Relaxed structures from a DFT study of these cases:
- Hf(NO3)4 adsorbed on a full inhibitor layer of acetic acid (bound by AcOH → C2H3O2* + ½ H2; 7.6 per nm²) on bare Ru(0001)
- the reaction Hf(NO3)4 → HfN4O12* (with its ring open) at a full inhibitor layer of acetic acid (bound by AcOH → C2H3O2* + ½ H2; 7.6 per nm²) on bare Ru(0001)
- the reaction [C2H3O2]* + Hf(NO3)4 → NO3* + [C2H3O2]Hf(NO3)3* at a full inhibitor layer of acetic acid (bound by AcOH → C2H3O2* + ½ H2; 7.6 per nm²) on bare Ru(0001)
- Hf(NO3)4 adsorbed on a full inhibitor layer of acetic acid (bound by AcOH → C2H3O2* + ½ H2; 7.6 per nm²), less one molecule per cell, on bare Ru(0001)
- the reaction Hf(NO3)4 → HfN4O12* (with its ring open) at a full inhibitor layer of acetic acid (bound by AcOH → C2H3O2* + ½ H2; 7.6 per nm²), less one molecule per cell, on bare Ru(0001)

They can include metastable forms and reference structures, such as a clean host or a free molecule. Learned potentials proposed many of the starting structures, and made any amorphous part.

A slab (C22H33HfN4O34Ru100), relaxed in r2SCAN+rVV10 with the first 50 atoms held:
194
Lattice="13.485 0 0 -6.7425 11.6784 0 0 0 30" pbc="T T F"
Ru 0 1.557 6
Ru 2.697 1.557 6
Ru 5.394 1.557 6
Ru 8.091 1.557 6
Ru 10.788 1.557 6
Ru -1.349 3.893 6
Ru 1.348 3.893 6
Ru 4.045 3.893 6
Ru 6.742 3.893 6
Ru 9.439 3.893 6
Ru -2.697 6.229 6
Ru 0 6.229 6
Ru 2.697 6.229 6
Ru 5.394 6.229 6
Ru 8.091 6.229 6
Ru -4.046 8.564 6
Ru -1.349 8.564 6
Ru 1.348 8.564 6
Ru 4.045 8.564 6
Ru 6.742 8.564 6
Ru -5.394 10.9 6
Ru -2.697 10.9 6
Ru 0 10.9 6
Ru 2.697 10.9 6
Ru 5.394 10.9 6
Ru 1.348 0.779 8.126
Ru 4.045 0.779 8.126
Ru 6.742 0.779 8.126
Ru 9.439 0.779 8.126
Ru 12.136 0.779 8.126
Ru 0 3.114 8.126
Ru 2.697 3.114 8.126
Ru 5.394 3.114 8.126
Ru 8.091 3.114 8.126
Ru 10.788 3.114 8.126
Ru -1.349 5.45 8.126
Ru 1.348 5.45 8.126
Ru 4.045 5.45 8.126
Ru 6.742 5.45 8.126
Ru 9.439 5.45 8.126
Ru -2.697 7.786 8.126
Ru 0 7.786 8.126
Ru 2.697 7.786 8.126
Ru 5.394 7.786 8.126
Ru 8.091 7.786 8.126
Ru -4.046 10.121 8.126
Ru -1.349 10.121 8.126
Ru 1.348 10.121 8.126
Ru 4.045 10.121 8.126
Ru 6.742 10.121 8.126
Ru 0.007 1.562 10.243
Ru 5.392 1.553 10.248
Ru 8.091 1.553 10.238
Ru 1.351 3.895 10.248
Ru 4.047 3.892 10.241
Ru 6.745 3.896 10.246
Ru -0.004 6.232 10.246
Ru 2.696 6.231 10.237
Ru 6.758 8.549 10.246
Ru 1.352 8.567 10.25
Ru 4.047 8.566 10.23
Ru -0.009 10.895 10.248
Ru 5.393 10.899 10.237
Ru 2.701 1.556 10.251
Ru 10.793 1.562 10.253
Ru -1.346 3.893 10.255
Ru 9.447 3.891 10.262
Ru -2.707 6.23 10.264
Ru 5.393 6.229 10.254
Ru 8.09 6.231 10.267
Ru -4.05 8.556 10.279
Ru -1.352 8.562 10.257
Ru -5.39 10.9 10.259
Ru -2.71 10.892 10.265
Ru 2.689 10.906 10.252
Ru 1.357 0.749 12.284
Ru 4.062 0.785 12.295
Ru 6.769 0.754 12.275
Ru 9.49 0.801 12.299
Ru 12.145 0.768 12.272
Ru 0.044 3.112 12.294
Ru 2.683 3.127 12.284
Ru 5.388 3.084 12.279
Ru 8.093 3.107 12.262
Ru 10.834 3.136 12.307
Ru -1.363 5.443 12.285
Ru 6.684 5.44 12.321
Ru 9.4 5.412 12.337
Ru 1.343 5.482 12.278
Ru 4.044 5.456 12.271
Ru -2.672 7.798 12.325
Ru 0.031 7.771 12.286
Ru 2.736 7.81 12.282
Ru 5.417 7.808 12.329
Ru -4.096 10.131 12.345
Ru -1.377 10.106 12.286
Ru 1.319 10.143 12.296
Ru 4.008 10.12 12.279
Ru 6.728 10.1 12.267
Ru 8.147 7.756 12.37
O 8.317 7.743 14.242
N 5.806 8.39 14.167
O 1.42 0.643 14.323
O 6.954 0.63 14.309
O 12.04 0.723 14.292
O 5.319 2.862 14.317
O 0.29 3.122 14.347
O 2.528 3.166 14.343
O 8.121 3.153 14.258
O -1.437 5.334 14.322
O 4.135 5.476 14.289
O 1.321 5.683 14.321
O 0.21 7.619 14.328
O 2.882 7.972 14.334
O 6.448 9.55 14.267
O -1.49 9.99 14.309
O 4.226 0.913 14.352
O 9.802 0.88 14.357
O 11.074 3.322 14.379
O 9.15 5.136 14.421
O 6.366 5.342 14.38
O -2.49 7.99 14.395
O 3.842 9.982 14.353
O 1.221 10.32 14.366
O -4.482 10.281 14.643
C 10.94 0.818 14.912
C 4.848 1.857 14.917
C 1.41 3.166 14.928
C 8.629 4.103 14.926
C -1.905 4.337 14.938
C 5.223 5.33 14.918
C 0.829 6.685 14.909
C -1.87 8.948 14.929
C 3.365 8.971 14.942
C 0.791 11.369 14.922
C -4.801 11.454 15.064
O 5.816 7.796 15.282
Hf 7.793 8.584 15.933
C 11.041 0.838 16.397
H 2.805 1.058 16.437
C 5.065 1.799 16.398
C 1.403 3.272 16.422
C 8.606 3.841 16.398
C -1.851 4.416 16.431
C 5.068 5.178 16.397
C 0.985 6.754 16.396
C -1.489 8.91 16.368
C 3.452 8.903 16.433
H -0.409 9.02 16.397
C 0.967 11.531 16.399
C 2.174 0.181 16.477
H 9.051 2.858 16.549
H 7.735 0.91 16.645
H 6.05 2.2 16.617
H 4.134 4.657 16.594
H 11.925 1.404 16.686
H 7.569 3.78 16.719
H 1.181 4.304 16.679
H -0.812 4.491 16.735
H -2.36 5.328 16.748
H 1.873 6.203 16.698
O 8.02 6.541 16.681
H 1.074 7.784 16.718
H 3.556 7.867 16.744
H 1.892 11.064 16.72
H 4.973 0.781 16.766
H 2.37 3.025 16.844
H 5.901 4.651 16.846
H 5.002 6.169 16.847
H -1.788 7.977 16.836
H 4.297 9.48 16.797
O 6.641 10.176 16.804
H 4.455 11.5 16.753
H 1.23 0.473 16.927
H 10.151 1.244 16.866
H 4.34 2.428 16.915
H 0.633 2.635 16.85
H 11.188 3.551 16.906
H 0.104 6.334 16.881
H 2.54 9.296 16.881
H -1.932 9.75 16.897
H 0.137 11.068 16.933
H 9.1 4.595 16.988
H -4.103 11.088 17.076
O -4.114 8.905 17.168
N 7.349 6.671 17.777
O 6.78 7.804 17.863
N 6.515 10.381 18.133
N -3.734 8.775 18.456
O 5.379 10.539 18.543
O 7.254 5.8 18.592
O -5.962 10.427 18.808
O -3.1 9.703 18.908
O -4.015 7.739 19.017

A slab (C22H33O22Ru100), relaxed in r2SCAN+rVV10 with the first 50 atoms held:
177
Lattice="13.485 0 0 -6.7425 11.6784 0 0 0 25" pbc="T T F"
Ru 0 1.557 6
Ru 2.697 1.557 6
Ru 5.394 1.557 6
Ru 8.091 1.557 6
Ru 10.788 1.557 6
Ru -1.349 3.893 6
Ru 1.348 3.893 6
Ru 4.045 3.893 6
Ru 6.742 3.893 6
Ru 9.439 3.893 6
Ru -2.697 6.229 6
Ru 0 6.229 6
Ru 2.697 6.229 6
Ru 5.394 6.229 6
Ru 8.091 6.229 6
Ru -4.046 8.564 6
Ru -1.349 8.564 6
Ru 1.348 8.564 6
Ru 4.045 8.564 6
Ru 6.742 8.564 6
Ru -5.394 10.9 6
Ru -2.697 10.9 6
Ru 0 10.9 6
Ru 2.697 10.9 6
Ru 5.394 10.9 6
Ru 1.348 0.779 8.126
Ru 4.045 0.779 8.126
Ru 6.742 0.779 8.126
Ru 9.439 0.779 8.126
Ru 12.136 0.779 8.126
Ru 0 3.114 8.126
Ru 2.697 3.114 8.126
Ru 5.394 3.114 8.126
Ru 8.091 3.114 8.126
Ru 10.788 3.114 8.126
Ru -1.349 5.45 8.126
Ru 1.348 5.45 8.126
Ru 4.045 5.45 8.126
Ru 6.742 5.45 8.126
Ru 9.439 5.45 8.126
Ru -2.697 7.786 8.126
Ru 0 7.786 8.126
Ru 2.697 7.786 8.126
Ru 5.394 7.786 8.126
Ru 8.091 7.786 8.126
Ru -4.046 10.121 8.126
Ru -1.349 10.121 8.126
Ru 1.348 10.121 8.126
Ru 4.045 10.121 8.126
Ru 6.742 10.121 8.126
Ru 0.004 1.562 10.248
Ru -2.704 6.228 10.25
Ru 2.69 6.225 10.249
Ru 5.388 6.225 10.247
Ru -4.045 8.557 10.248
Ru 4.047 8.565 10.243
Ru 6.746 8.562 10.243
Ru -5.394 10.899 10.245
Ru 5.396 10.907 10.241
Ru 2.702 1.553 10.258
Ru 5.399 1.554 10.262
Ru 8.089 1.555 10.259
Ru 10.79 1.56 10.261
Ru -1.349 3.892 10.257
Ru 1.351 3.897 10.256
Ru 4.052 3.89 10.253
Ru 6.747 3.895 10.262
Ru 9.438 3.889 10.268
Ru -0.002 6.23 10.254
Ru 8.087 6.227 10.254
Ru -1.35 8.566 10.259
Ru 1.351 8.567 10.254
Ru -2.699 10.895 10.261
Ru -0.004 10.898 10.263
Ru 2.698 10.902 10.259
Ru 5.429 7.802 12.244
Ru 6.729 10.088 12.249
Ru 1.35 0.738 12.289
Ru 6.772 0.748 12.306
Ru 4.065 0.783 12.306
Ru 9.483 0.79 12.308
Ru 12.14 0.775 12.288
Ru 0.035 3.11 12.294
Ru 2.677 3.121 12.291
Ru 5.392 3.084 12.301
Ru 8.096 3.125 12.306
Ru 10.817 3.141 12.311
Ru -1.372 5.445 12.283
Ru 4.046 5.45 12.283
Ru 1.337 5.481 12.301
Ru 6.689 5.489 12.313
Ru 9.393 5.452 12.308
Ru -2.704 7.79 12.294
Ru 0.023 7.775 12.29
Ru 2.739 7.806 12.288
Ru 8.064 7.796 12.27
Ru -4.098 10.114 12.294
Ru -1.379 10.092 12.312
Ru 1.341 10.133 12.3
Ru 4.075 10.093 12.289
O 12.008 0.739 14.345
O -1.451 5.331 14.335
O 4.146 5.473 14.34
O 0.168 7.641 14.344
O -2.672 7.935 14.349
O 1.321 0.479 14.36
O 6.931 0.554 14.362
O 9.763 0.822 14.375
O 4.181 0.927 14.38
O 5.307 2.874 14.362
O 0.25 3.07 14.357
O 2.488 3.119 14.355
O 8.135 3.323 14.354
O 11.006 3.342 14.402
O 9.128 5.344 14.382
O 6.379 5.648 14.412
O 1.295 5.702 14.372
O 3.001 7.949 14.371
O 4.189 9.847 14.372
O -1.552 9.885 14.377
O -4.417 10.156 14.376
O 1.284 10.275 14.376
C 10.895 0.798 14.934
C 4.768 1.892 14.942
C 1.371 3.043 14.932
C -1.921 4.335 14.944
C 8.561 4.356 14.936
C 0.779 6.707 14.93
C -2.139 8.917 14.936
C 3.64 8.867 14.948
C -4.998 11.124 14.942
C 0.741 11.261 14.945
C 5.24 5.548 14.953
C 10.924 0.812 16.435
C 4.846 1.889 16.442
C 1.385 2.919 16.427
C -1.8 4.385 16.439
C 8.409 4.371 16.429
C 0.881 6.825 16.424
C 3.81 8.779 16.44
C -2.203 8.937 16.436
C -5.239 11.023 16.422
C 0.722 11.286 16.445
C 5.174 5.541 16.454
H 5.884 2.041 16.738
H 2.156 2.211 16.723
H 7.449 3.932 16.688
H -0.752 4.527 16.692
H 1.11 7.858 16.681
H 4.833 9.047 16.707
H -5.213 9.983 16.738
H -6.199 11.479 16.66
H 7.798 0.584 16.795
H 11.859 1.247 16.782
H 10.071 1.364 16.825
H 0.417 2.587 16.794
H 4.254 2.718 16.832
H 5.562 4.59 16.817
H -2.357 5.248 16.808
H 8.491 5.382 16.822
H 4.142 5.646 16.78
H 1.651 6.159 16.812
H 3.572 7.784 16.799
H -2.888 8.172 16.795
H -1.204 8.754 16.835
H -2.526 9.923 16.771
H -0.306 11.136 16.778
H 4.125 11.462 16.794
H 4.478 0.949 16.85
H 11.32 3.475 16.906
H 9.184 3.744 16.87
H 1.631 3.89 16.864
H 5.796 6.336 16.867
H -0.081 6.571 16.871
H 3.14 9.494 16.92
H 1.35 10.501 16.857
H -4.461 11.572 16.956

A slab (C22H33HfN4O34Ru100), relaxed in r2SCAN+rVV10 with the first 50 atoms held:
194
Lattice="13.485 0 0 -6.7425 11.6784 0 0 0 30" pbc="T T F"
Ru 0 1.557 6
Ru 2.697 1.557 6
Ru 5.394 1.557 6
Ru 8.091 1.557 6
Ru 10.788 1.557 6
Ru -1.349 3.893 6
Ru 1.348 3.893 6
Ru 4.045 3.893 6
Ru 6.742 3.893 6
Ru 9.439 3.893 6
Ru -2.697 6.229 6
Ru 0 6.229 6
Ru 2.697 6.229 6
Ru 5.394 6.229 6
Ru 8.091 6.229 6
Ru -4.046 8.564 6
Ru -1.349 8.564 6
Ru 1.348 8.564 6
Ru 4.045 8.564 6
Ru 6.742 8.564 6
Ru -5.394 10.9 6
Ru -2.697 10.9 6
Ru 0 10.9 6
Ru 2.697 10.9 6
Ru 5.394 10.9 6
Ru 1.348 0.779 8.126
Ru 4.045 0.779 8.126
Ru 6.742 0.779 8.126
Ru 9.439 0.779 8.126
Ru 12.136 0.779 8.126
Ru 0 3.114 8.126
Ru 2.697 3.114 8.126
Ru 5.394 3.114 8.126
Ru 8.091 3.114 8.126
Ru 10.788 3.114 8.126
Ru -1.349 5.45 8.126
Ru 1.348 5.45 8.126
Ru 4.045 5.45 8.126
Ru 6.742 5.45 8.126
Ru 9.439 5.45 8.126
Ru -2.697 7.786 8.126
Ru 0 7.786 8.126
Ru 2.697 7.786 8.126
Ru 5.394 7.786 8.126
Ru 8.091 7.786 8.126
Ru -4.046 10.121 8.126
Ru -1.349 10.121 8.126
Ru 1.348 10.121 8.126
Ru 4.045 10.121 8.126
Ru 6.742 10.121 8.126
Ru 0.004 1.562 10.241
Ru 1.351 8.564 10.25
Ru 4.048 8.56 10.241
Ru 6.744 8.559 10.25
Ru 5.398 10.903 10.248
Ru 2.7 1.559 10.259
Ru 5.403 1.562 10.266
Ru 8.095 1.563 10.268
Ru 10.787 1.561 10.258
Ru -1.352 3.896 10.25
Ru 1.351 3.9 10.259
Ru 4.048 3.887 10.264
Ru 6.74 3.894 10.259
Ru 9.436 3.891 10.254
Ru -2.704 6.236 10.253
Ru -0.001 6.23 10.257
Ru 2.695 6.219 10.256
Ru 5.398 6.221 10.251
Ru 8.09 6.224 10.255
Ru -4.045 8.558 10.26
Ru -1.355 8.563 10.253
Ru -5.401 10.894 10.256
Ru -2.701 10.902 10.25
Ru 0.001 10.906 10.252
Ru 2.698 10.906 10.257
Ru 5.4 7.753 12.244
Ru 1.349 0.75 12.286
Ru 4.071 0.798 12.295
Ru 6.779 0.751 12.31
Ru 9.494 0.785 12.324
Ru 12.141 0.779 12.273
Ru 0.014 3.116 12.28
Ru 2.656 3.117 12.313
Ru 5.39 3.103 12.319
Ru 8.085 3.147 12.319
Ru 10.788 3.149 12.293
Ru -1.383 5.451 12.291
Ru 1.325 5.484 12.312
Ru 4.072 5.45 12.302
Ru 6.744 5.458 12.282
Ru 9.417 5.466 12.266
Ru -2.698 7.804 12.324
Ru 0.016 7.779 12.283
Ru 2.732 7.796 12.287
Ru 8.072 7.765 12.309
Ru -4.066 10.147 12.293
Ru -1.367 10.106 12.275
Ru 1.339 10.135 12.286
Ru 4.048 10.087 12.276
Ru 6.724 10.072 12.295
O 1.372 0.553 14.343
O 12.06 0.727 14.301
O 4.184 0.952 14.344
O 0.147 3.093 14.317
O 3.983 5.385 14.327
O 0.118 7.661 14.321
O 4.044 9.856 14.333
O -1.473 9.969 14.293
O 1.267 10.255 14.337
O 6.934 0.541 14.376
O 9.82 0.758 14.416
O 5.293 2.903 14.386
O 2.385 3.114 14.396
O 8.091 3.116 14.364
O 10.835 3.372 14.356
O -1.593 5.346 14.36
O 1.193 5.699 14.395
O 7.836 7.79 14.42
O 2.934 7.919 14.36
O -2.628 8.05 14.392
O 6.665 9.671 14.43
O -4.207 10.327 14.367
C 10.968 0.679 14.934
C 4.744 1.912 14.946
C 1.248 3.063 14.938
C -2.093 4.345 14.941
C 0.645 6.695 14.941
C 3.486 8.897 14.937
C -2.082 9.056 14.927
C 0.706 11.215 14.938
C -4.808 11.278 14.945
N 7.16 8.683 15.006
C 4.513 5.649 15.417
C 8.116 3.7 15.459
O 5.646 6.245 15.52
O 8.001 4.972 15.589
O 6.935 8.519 16.243
H 2.74 4.999 16.322
C 11.134 0.517 16.418
C 4.722 1.867 16.439
H 9.155 2.156 16.407
C 1.121 2.97 16.429
C -2.06 4.293 16.434
C 0.576 6.789 16.435
C 3.528 8.919 16.43
C -2.114 9.237 16.409
C 0.681 11.143 16.434
C -4.921 11.249 16.44
C 3.749 5.234 16.633
H -2.033 10.297 16.637
H 5.08 11.37 16.591
H 0.48 2.12 16.663
C 8.332 2.822 16.654
H -1.585 3.366 16.741
H -0.472 6.816 16.732
H 1.026 7.731 16.748
H -5.951 11.467 16.721
H 6.599 0.037 16.843
H 4.799 0.84 16.787
H 11.586 1.419 16.829
H 3.76 2.246 16.777
H 7.448 2.202 16.787
H 0.629 3.869 16.799
H 10.41 4.276 16.824
H 3.211 7.97 16.848
H -3.016 8.814 16.828
H 4.539 9.139 16.763
H 2.873 9.71 16.789
H 0.614 10.106 16.754
H -4.629 10.284 16.841
H 1.605 11.571 16.821
H 2.459 0.345 16.865
H 10.199 0.328 16.935
H 5.488 2.494 16.884
H 2.075 2.862 16.93
H -1.524 5.135 16.853
H 1.077 5.967 16.934
Hf 7.197 6.372 16.943
O 9.258 7.129 16.869
H -1.267 8.72 16.859
H 4.219 4.347 17.055
H 3.77 5.997 17.407
H 8.523 3.375 17.567
O 6.389 4.683 17.829
N 9.706 6.45 17.873
O 5.487 7.248 18.108
O 8.884 5.57 18.281
O -2.697 6.639 18.352
O 7.468 7.74 18.721
N 6.219 7.919 18.928
N 5.99 4.447 19.098
O 5.343 3.431 19.254
O 5.774 8.636 19.771
O 6.312 5.246 19.95
